Relaxed surfaces of CuFe3O6 (Ia-3)

Miller indices refer to the conventional cell with roughly a = 9.4 Å. A slab's termination, or an adsorbate's site, needn't be the most stable one. Unless it was free, the lattice is the bulk crystal's, which may come from another functional.

A (111) slab (16 Cu, 48 Fe and 96 O atoms, net moment 5.7 μB), relaxed in r2SCAN+U with the first 74 atoms held:
160
Lattice="13.2297 0 0 6.5851 11.4778 0 0 0 24.2158" pbc="T T F"
O 13.308 3.49 10.03
O 6.873 4.061 10.047
O 16.202 9.702 10.021
O 1.521 1.201 10.214
O 8.091 6.442 10.233
O 13.55 9.56 10.222
O 3.065 3.879 10.305
O 5.024 6.488 10.296
O 15.031 6.908 10.258
Fe 6.871 2.071 10.566
Fe 4.969 4.532 10.572
Fe 11.583 4.532 10.572
Fe 14.655 4.926 10.566
Fe 16.777 7.81 10.564
Fe 17.95 10.666 10.564
Cu 3.329 1.929 10.765
Cu 9.934 1.935 10.756
Cu 6.618 7.666 10.768
Cu 13.223 7.672 10.759
Fe 8.512 4.658 10.946
Fe 11.802 10.395 10.948
Fe 8.261 10.805 10.949
Fe 14.876 10.805 10.949
Fe 13.005 1.792 10.961
Fe 9.681 7.532 10.959
O 3.604 0.011 11.213
O 11.418 8.407 11.196
O 8.144 8.867 11.206
O 5.134 2.587 11.31
O 5.118 8.9 11.322
O 12.936 5.744 11.352
O 6.61 0.317 11.467
O 10.231 5.673 11.452
O 19.563 11.283 11.505
O 9.972 0.147 11.708
O 8.408 2.751 11.74
O 11.434 2.872 11.733
O 4.914 4.929 12.508
O 15.076 4.853 12.486
O 16.474 7.504 12.476
O 3.002 2.057 12.724
O 6.693 7.323 12.733
O 13.487 7.893 12.75
O 13.579 1.915 12.925
O 8.136 5.033 12.917
O 14.706 10.275 12.935
O 9.679 7.712 13.008
O 11.638 10.321 12.999
O 8.416 10.741 12.961
Fe 3.577 0.165 13.267
Fe 4.75 3.021 13.267
Fe 13.486 5.904 13.268
Fe 4.969 8.364 13.275
Fe 11.583 8.364 13.275
Fe 8.04 8.759 13.268
Cu 0.023 0.027 13.462
Cu 6.648 0.021 13.47
Cu 3.319 5.768 13.459
Cu 9.944 5.762 13.467
Fe 15.127 8.49 13.649
Fe 11.832 2.75 13.651
Fe 8.291 3.16 13.652
Fe 14.906 3.16 13.652
Fe 6.39 5.625 13.663
Fe 16.296 11.365 13.662
O 11.448 0.762 13.899
O 8.174 1.222 13.909
O 10.219 3.844 13.916
O 5.147 1.255 14.025
O 11.749 6.42 14.013
O 6.321 9.577 14.055
O 6.363 3.638 14.208
O 13.224 4.15 14.17
O 16.845 9.506 14.155
O 8.285 8.701 7.122
O 9.965 11.384 7.107
O 11.49 8.586 7.16
O 0.147 0.176 7.448
O 8.387 3.017 7.431
O 9.705 5.807 7.41
O 9.756 0.114 7.493
O 11.528 2.711 7.469
O 13.297 11.264 7.467
O 14.729 2.673 7.589
O 6.872 5.657 7.607
O 14.776 8.801 7.57
Fe 8.12 1.074 7.847
Fe 11.573 0.799 7.87
Fe 10.084 3.93 7.855
Fe 4.956 0.598 8.006
Cu 6.652 3.815 7.951
Fe 11.261 6.874 8.019
Cu 9.903 9.577 7.983
Fe 6.925 9.765 8.005
Fe 1.883 0.849 8.105
Cu 13.213 3.777 8.055
Fe 8.264 6.96 8.089
Fe 13.009 9.44 8.113
Cu 16.479 9.647 8.056
Fe 2.984 3.667 8.33
O 4.74 4.537 8.278
O 14.812 5.131 8.325
Fe 5.264 6.481 8.335
Fe 14.906 7.061 8.321
O 16.864 7.539 8.323
O 6.3 2.035 8.513
O 11.774 5.054 8.59
O 18.292 10.192 8.584
O 3.64 1.835 8.79
O 12.964 7.405 8.815
O 6.554 7.945 8.776
O 9.881 7.828 9.026
O 8.426 10.426 9.057
O 11.394 10.452 9.062
O 8.445 1.031 9.773
O 11.523 1.11 9.805
O 9.861 3.663 9.769
O 3.341 3.975 14.423
O 4.798 6.702 14.434
O 15.025 6.601 14.459
O 11.456 8.726 15.187
O 8.454 8.759 15.18
O 9.904 11.317 15.163
O 0.29 0.25 15.431
O 9.611 5.88 15.405
O 13.315 11.138 15.398
O 6.958 5.695 15.667
O 14.845 8.952 15.736
O 14.647 2.689 15.784
O 8.566 3.108 15.824
O 9.62 0.107 15.903
Fe 11.591 0.618 15.877
Fe 7.979 1.168 15.889
O 11.702 2.553 15.9
Fe 10.287 4.038 15.875
Fe 4.991 0.738 16.11
Fe 11.376 6.847 16.087
Fe 6.834 9.715 16.082
Fe 1.987 0.781 16.24
Cu 6.554 3.847 16.171
Fe 8.298 7.095 16.242
Cu 9.927 9.603 16.238
Cu 16.558 9.556 16.234
Cu 13.268 3.873 16.257
Fe 5.144 6.621 16.345
Fe 12.91 9.429 16.258
Fe 3.151 3.783 16.386
Fe 14.923 6.91 16.378
O 11.798 4.987 16.642
O 18.263 10.298 16.616
O 6.403 1.974 16.668
O 4.783 4.732 16.743
O 3.531 1.906 16.758
O 14.869 5.003 16.772
O 13.118 7.537 16.773
O 16.733 7.637 16.77
O 6.579 7.885 16.782
O 9.886 7.731 17.091
O 8.387 10.545 17.118
O 11.551 10.479 17.097

A (100) slab (16 Cu, 48 Fe and 96 O atoms, net moment 4 μB), relaxed in r2SCAN+U:
160
Lattice="9.3758 0 0 0 9.38 0 0 0 35.0176" pbc="T T F"
O 1.173 3.482 7.246
O 3.404 5.854 7.52
Fe 2.261 4.63 8.26
Fe 9.369 2.773 8.373
Fe 4.519 6.698 8.631
Fe 7.036 0.009 8.763
O 8.678 1.037 8.757
O 5.269 8.459 8.769
O 1.003 5.888 9.242
O 8.098 3.704 9.337
O 3.616 3.558 9.364
O 5.963 5.703 9.398
O 6.006 1.27 9.689
O 7.993 8.142 9.738
O 1.182 3.367 9.789
Cu 4.556 0.194 10.139
O 3.639 6.232 10.288
Cu 9.348 0.004 10.387
Fe 1.963 6.934 10.503
O 2.971 8.685 10.473
Fe 7.313 2.437 10.557
Fe 2.628 2.595 10.597
Cu 0.038 4.736 10.561
Cu 4.724 4.71 10.639
Fe 6.806 6.961 10.61
O 1.255 1.414 11.326
O 5.92 3.372 11.44
O 3.865 1.333 11.475
O 8.215 6.02 11.452
O 7.969 1 11.739
O 0.888 8.136 11.682
O 1.353 5.543 11.839
O 5.962 8.343 11.762
O 8.495 3.509 11.903
O 3.396 3.793 11.917
O 5.663 5.838 12.006
Fe 2.342 0.015 12.253
Fe 7.092 4.651 12.612
Fe 9.358 2.011 12.829
Fe 4.723 2.65 12.861
Fe 0.037 6.731 12.863
Fe 4.854 7.285 12.951
Fe 7.027 9.371 13.079
Fe 2.344 4.698 13.292
O 3.371 8.373 13.584
O 1.367 0.832 13.849
O 5.512 1.184 13.813
O 8.472 8.163 13.799
O 0.917 3.438 13.888
O 3.88 5.898 13.947
O 6.012 3.722 13.993
O 8.083 5.552 14.01
O 8.146 1.312 14.311
O 3.471 3.358 14.39
O 1.246 6.021 14.356
O 5.952 8.067 14.389
Cu 0.035 0.001 15.127
Fe 2.025 2.293 15.147
Fe 2.704 7.038 15.135
Cu 4.71 9.378 15.141
Fe 6.734 2.298 15.193
Cu 0.017 4.68 15.217
Cu 4.701 4.653 15.235
Fe 7.402 7.029 15.202
O 3.474 1.3 16.03
O 1.274 8.081 15.984
O 8.149 3.372 16.05
O 5.965 5.995 16.082
O 6.023 0.823 16.396
O 3.362 5.539 16.433
O 3.8 8.135 16.416
O 8.124 8.471 16.414
O 0.878 1.226 16.45
O 1.329 3.76 16.455
O 8.55 5.918 16.525
O 5.626 3.428 16.565
Fe 2.36 9.373 17.14
Fe 7.059 4.673 17.192
Fe 4.699 2.003 17.526
Fe 0.042 2.666 17.512
Fe 4.699 6.693 17.492
Fe 0.042 7.356 17.505
Fe 7.059 9.363 17.825
Fe 2.36 4.683 17.878
O 8.55 1.228 18.493
O 5.626 8.118 18.453
O 3.362 0.849 18.585
O 3.8 3.445 18.602
O 8.124 3.781 18.604
O 6.023 5.513 18.622
O 0.878 5.916 18.567
O 1.329 8.45 18.563
O 5.965 1.305 18.936
O 1.274 3.391 19.033
O 3.474 5.99 18.988
O 8.149 8.062 18.967
Fe 7.402 2.339 19.816
Fe 6.734 6.988 19.825
Cu 4.701 9.343 19.782
Cu 0.017 9.37 19.801
Fe 2.704 2.348 19.883
Cu 0.035 4.691 19.891
Cu 4.71 4.688 19.876
Fe 2.025 6.983 19.87
O 5.952 3.377 20.629
O 3.471 8.048 20.628
O 1.246 1.331 20.662
O 8.146 6.002 20.707
O 8.083 0.862 21.008
O 6.012 8.412 21.025
O 3.88 1.208 21.07
O 0.917 8.128 21.13
O 8.472 3.473 21.218
O 1.367 5.522 21.169
O 5.512 5.874 21.205
O 3.371 3.683 21.433
Fe 2.344 0.008 21.725
Fe 7.027 4.681 21.938
Fe 4.854 2.595 22.066
Fe 0.037 2.041 22.154
Fe 9.358 6.701 22.188
Fe 4.723 7.34 22.157
Fe 7.092 9.341 22.406
Fe 2.342 4.705 22.764
O 5.663 1.148 23.012
O 8.495 8.199 23.115
O 3.396 8.483 23.101
O 1.353 0.853 23.178
O 0.888 3.446 23.336
O 5.962 3.653 23.256
O 7.969 5.69 23.278
O 3.865 6.023 23.543
O 8.215 1.33 23.566
O 5.92 8.062 23.578
O 1.255 6.104 23.692
Cu 4.724 0.02 24.378
Fe 6.806 2.271 24.407
Fe 2.628 7.285 24.42
Cu 0.038 0.046 24.457
Fe 1.963 2.244 24.514
O 2.971 3.995 24.545
Fe 7.313 7.127 24.461
Cu 9.348 4.694 24.63
O 3.639 1.542 24.73
Cu 4.556 4.884 24.879
O 1.182 8.057 25.229
O 7.993 3.452 25.279
O 6.006 5.96 25.328
O 5.963 1.013 25.619
O 3.616 8.248 25.654
O 8.098 8.394 25.681
O 1.003 1.198 25.775
O 5.269 3.769 26.248
Fe 7.036 4.699 26.254
O 8.678 5.727 26.26
Fe 4.519 2.008 26.387
Fe 9.369 7.463 26.645
Fe 2.261 9.32 26.758
O 3.404 1.164 27.498
O 1.173 8.172 27.771

A (111) slab (16 Cu, 48 Fe and 96 O atoms, net moment 1.9 μB), relaxed in r2SCAN+U with the first 68 atoms held:
160
Lattice="13.2297 0 0 6.5851 11.4778 0 0 0 24.9615" pbc="T T F"
Fe 6.871 2.071 10.566
Fe 4.969 4.532 10.572
Fe 11.583 4.532 10.572
Fe 14.655 4.926 10.566
Fe 16.777 7.81 10.564
Fe 17.95 10.666 10.564
Cu 3.329 1.929 10.765
Cu 9.934 1.935 10.756
Cu 6.618 7.666 10.768
Cu 13.223 7.672 10.759
Fe 8.512 4.658 10.946
Fe 11.802 10.395 10.948
Fe 8.261 10.805 10.949
Fe 14.876 10.805 10.949
Fe 13.005 1.792 10.961
Fe 9.681 7.532 10.959
O 3.604 0.011 11.213
O 11.418 8.407 11.196
O 8.144 8.867 11.206
O 5.134 2.587 11.31
O 5.118 8.9 11.322
O 12.936 5.744 11.352
O 6.61 0.317 11.467
O 10.231 5.673 11.452
O 19.563 11.283 11.505
O 9.972 0.147 11.708
O 8.408 2.751 11.74
O 11.434 2.872 11.733
O 4.914 4.929 12.508
O 15.076 4.853 12.486
O 16.474 7.504 12.476
O 3.002 2.057 12.724
O 6.693 7.323 12.733
O 13.487 7.893 12.75
O 13.579 1.915 12.925
O 8.136 5.033 12.917
O 14.706 10.275 12.935
O 9.679 7.712 13.008
O 11.638 10.321 12.999
O 8.416 10.741 12.961
Fe 3.577 0.165 13.267
Fe 4.75 3.021 13.267
Fe 13.486 5.904 13.268
Fe 4.969 8.364 13.275
Fe 11.583 8.364 13.275
Fe 8.04 8.759 13.268
Cu 0.023 0.027 13.462
Cu 6.648 0.021 13.47
Cu 3.319 5.768 13.459
Cu 9.944 5.762 13.467
Fe 15.127 8.49 13.649
Fe 11.832 2.75 13.651
Fe 8.291 3.16 13.652
Fe 14.906 3.16 13.652
Fe 6.39 5.625 13.663
Fe 16.296 11.365 13.662
O 11.448 0.762 13.899
O 8.174 1.222 13.909
O 10.219 3.844 13.916
O 5.147 1.255 14.025
O 11.749 6.42 14.013
O 6.321 9.577 14.055
O 6.363 3.638 14.208
O 13.224 4.15 14.17
O 16.845 9.506 14.155
O 3.357 3.98 14.41
O 15.023 6.584 14.443
O 4.82 6.705 14.436
O 11.388 8.747 7.233
O 9.932 11.265 7.172
O 13.309 0.204 7.401
O 9.823 0.259 7.405
O 11.61 2.803 7.428
O 9.712 5.827 7.425
O 13.336 11.302 7.382
O 8.364 3.039 7.468
O 14.665 2.706 7.59
O 6.882 5.493 7.562
O 14.791 8.871 7.667
Fe 11.558 0.929 7.833
Fe 8.141 1.084 7.831
Fe 10.097 3.954 7.867
O 6.772 7.976 7.88
Fe 4.977 0.625 7.984
Cu 6.621 3.735 7.961
Cu 13.188 3.854 7.966
Fe 11.248 6.954 8.022
O 16.812 7.212 7.972
Fe 6.707 9.848 8.016
Fe 1.848 0.852 8.12
Fe 5.249 6.416 8.141
Cu 9.9 9.603 8.054
Cu 16.403 9.785 8.113
O 4.778 4.441 8.214
Fe 8.205 6.707 8.201
Fe 13.04 9.525 8.188
Fe 2.968 3.673 8.304
O 14.708 5.099 8.252
Fe 14.931 7.057 8.261
O 6.296 2.021 8.582
O 11.814 5.048 8.587
O 3.592 1.853 8.702
O 18.225 10.135 8.679
O 12.948 7.444 8.787
O 9.748 7.951 8.916
O 8.367 10.318 8.913
O 11.564 10.636 9.125
O 8.462 1.014 9.759
O 11.523 1.132 9.773
O 9.854 3.684 9.761
O 1.519 1.139 10.143
O 5.074 6.54 10.113
O 16.189 9.602 10.116
O 13.384 3.522 10.216
O 3.089 3.944 10.248
O 6.81 4.098 10.231
O 8.081 6.471 10.152
O 15.094 6.895 10.201
O 13.558 9.541 10.253
O 11.461 8.723 15.189
O 8.461 8.753 15.177
O 9.906 11.314 15.158
O 0.302 0.256 15.425
O 9.612 5.886 15.402
O 13.297 11.136 15.384
O 9.631 0.085 15.748
O 6.962 5.664 15.701
O 14.846 8.926 15.709
O 14.66 2.691 15.78
O 8.541 3.171 15.818
Fe 11.619 0.62 15.872
O 11.693 2.552 15.901
Fe 10.286 4.027 15.879
Fe 8.015 1.118 15.985
Fe 4.993 0.729 16.068
Fe 11.383 6.846 16.088
Fe 6.837 9.711 16.071
Fe 1.998 0.782 16.244
Cu 6.624 3.855 16.176
Fe 8.311 7.081 16.239
Cu 16.568 9.525 16.21
Cu 9.929 9.602 16.234
Cu 13.275 3.873 16.254
Fe 12.919 9.431 16.272
Fe 3.176 3.781 16.376
Fe 5.128 6.606 16.361
Fe 14.918 6.901 16.371
O 6.395 2.022 16.553
O 11.801 4.986 16.633
O 18.264 10.301 16.602
O 3.562 1.906 16.739
O 4.81 4.735 16.754
O 14.882 4.998 16.763
O 13.117 7.531 16.777
O 16.726 7.599 16.781
O 6.592 7.861 16.757
O 9.877 7.729 17.092
O 8.387 10.543 17.11
O 11.542 10.489 17.084
O 8.302 0.69 17.684

A (110) slab (16 Cu, 48 Fe and 96 O atoms), relaxed in r2SCAN+U with the first 68 atoms held:
160
Lattice="9.38 0 0 0 13.2297 0 0 0 26.2777" pbc="T T F"
O 3.461 0.264 10.551
Fe 2.021 1.617 10.612
Fe 6.711 1.617 10.612
O 8.151 6.879 10.551
Fe 2.021 8.231 10.612
Fe 6.711 8.231 10.612
O 3.461 2.969 10.673
O 8.151 9.584 10.673
O 6.024 3.521 10.77
Fe 2.34 4.688 10.845
O 5.548 6.507 10.77
O 1.334 10.135 10.77
Fe 7.03 11.303 10.845
O 0.858 13.122 10.77
O 8.151 1.672 11.965
O 8.077 4.739 11.991
Fe 0.006 6.329 12.025
O 3.461 8.286 11.965
O 3.387 11.354 11.991
Fe 4.696 12.944 12.025
O 3.782 5.064 12.239
O 8.472 11.679 12.239
O 5.548 1.451 12.336
Cu 0.005 3.266 12.259
Cu 4.695 3.256 12.27
O 0.858 8.066 12.336
Cu 0.005 9.871 12.27
Cu 4.695 9.881 12.259
Fe 0.006 0.195 12.508
O 1.334 1.765 12.517
Fe 4.696 6.81 12.508
O 6.024 8.38 12.517
O 1.239 4.792 12.593
O 5.929 11.407 12.593
Fe 7.03 1.836 13.685
O 3.387 2.981 13.741
Fe 2.34 8.45 13.685
O 8.077 9.596 13.741
O 5.929 3.583 13.797
O 8.472 6.59 13.773
O 1.239 10.198 13.797
O 3.782 13.205 13.773
Fe 2.676 4.909 13.92
Fe 7.366 4.909 13.92
Fe 2.676 11.524 13.92
Fe 7.366 11.524 13.92
O 5.929 6.235 14.043
O 1.239 12.85 14.043
O 8.077 0.222 14.098
O 8.472 3.228 14.067
O 3.387 6.837 14.098
O 3.782 9.843 14.067
Fe 2.34 1.368 14.155
Fe 7.03 7.983 14.155
O 1.239 5.026 15.247
O 5.929 11.641 15.247
O 6.024 1.438 15.322
Fe 4.696 3.008 15.331
O 1.334 8.053 15.322
Fe 0.006 9.623 15.331
O 0.858 1.752 15.503
O 5.548 8.367 15.503
O 3.782 4.754 15.6
Cu 0.005 6.552 15.581
Cu 4.695 6.562 15.57
O 8.472 11.369 15.6
Cu 0.005 13.177 15.57
Cu 4.695 13.167 15.581
O 2.752 0.13 6.681
O 7.442 6.745 6.681
O 3.637 6.492 7.115
O 8.327 13.107 7.115
Fe 2.387 1.878 7.225
O 7.648 3.119 7.189
O 1.216 3.544 7.226
Fe 7.077 8.493 7.225
O 2.958 9.734 7.189
O 5.906 10.159 7.226
Fe 7.316 5.013 7.333
Fe 2.626 11.628 7.333
O 3.695 3.264 7.464
Fe 2.562 4.921 7.484
O 8.385 9.879 7.464
Fe 7.252 11.536 7.484
Fe 7.067 1.329 7.631
Fe 2.377 7.944 7.631
O 1.24 6.314 7.662
O 5.93 12.929 7.662
Fe 9.328 3.106 8.614
O 5.874 5.037 8.57
Fe 4.638 9.721 8.614
O 1.184 11.652 8.57
O 1.355 1.418 8.732
O 6.045 8.032 8.732
O 5.492 1.727 8.905
O 8.492 4.937 8.913
Cu 4.672 6.558 8.919
O 0.802 8.342 8.905
O 3.802 11.552 8.913
Cu 9.362 13.172 8.919
Cu 4.664 0.007 8.99
Cu 9.354 6.622 8.99
O 8.193 1.554 9.228
Fe 4.669 3.492 9.165
O 3.503 8.169 9.228
Fe 9.359 10.107 9.165
O 3.407 5.112 9.29
O 8.097 11.727 9.29
O 0.825 3.355 10.403
Fe 6.988 5.164 10.395
O 5.515 9.97 10.403
Fe 2.298 11.779 10.395
O 1.471 6.373 10.621
O 6.161 12.988 10.621
Fe 0.012 3.51 15.781
Fe 4.702 10.124 15.781
O 3.445 1.545 15.918
O 8.085 5.084 15.871
O 8.135 8.16 15.918
O 3.395 11.699 15.871
O 5.734 3.383 16.883
O 1.044 9.998 16.883
Fe 2.395 5.114 17.019
Fe 7.085 11.729 17.019
O 8.11 0.216 17.148
O 6.071 6.329 17.111
O 3.42 6.831 17.148
O 1.381 12.944 17.111
Fe 6.684 1.629 17.234
Fe 1.994 8.243 17.234
Fe 1.983 1.615 17.332
O 8.157 2.963 17.277
O 0.873 6.473 17.326
Fe 6.673 8.23 17.332
O 3.467 9.578 17.277
O 5.563 13.088 17.326
O 1.368 3.536 17.392
O 6.058 10.151 17.392
Fe 7.043 4.671 17.583
Fe 2.353 11.286 17.583
O 3.461 4.721 18.594
Fe 4.734 6.266 18.563
O 8.151 11.336 18.594
Fe 0.044 12.88 18.563
O 3.376 1.744 18.668
O 8.065 8.358 18.668
Cu 9.344 3.263 18.754
Cu 4.654 9.878 18.754
Fe 4.551 0.273 18.854
O 0.533 1.48 18.906
Cu 4.592 3.24 18.859
O 8.596 5.069 18.937
Fe 9.241 6.887 18.854
O 5.223 8.095 18.906
Cu 9.282 9.855 18.859
O 3.906 11.684 18.937
O 5.815 1.756 19.055
O 1.125 8.371 19.055
O 5.771 4.666 19.179
O 1.081 11.28 19.179
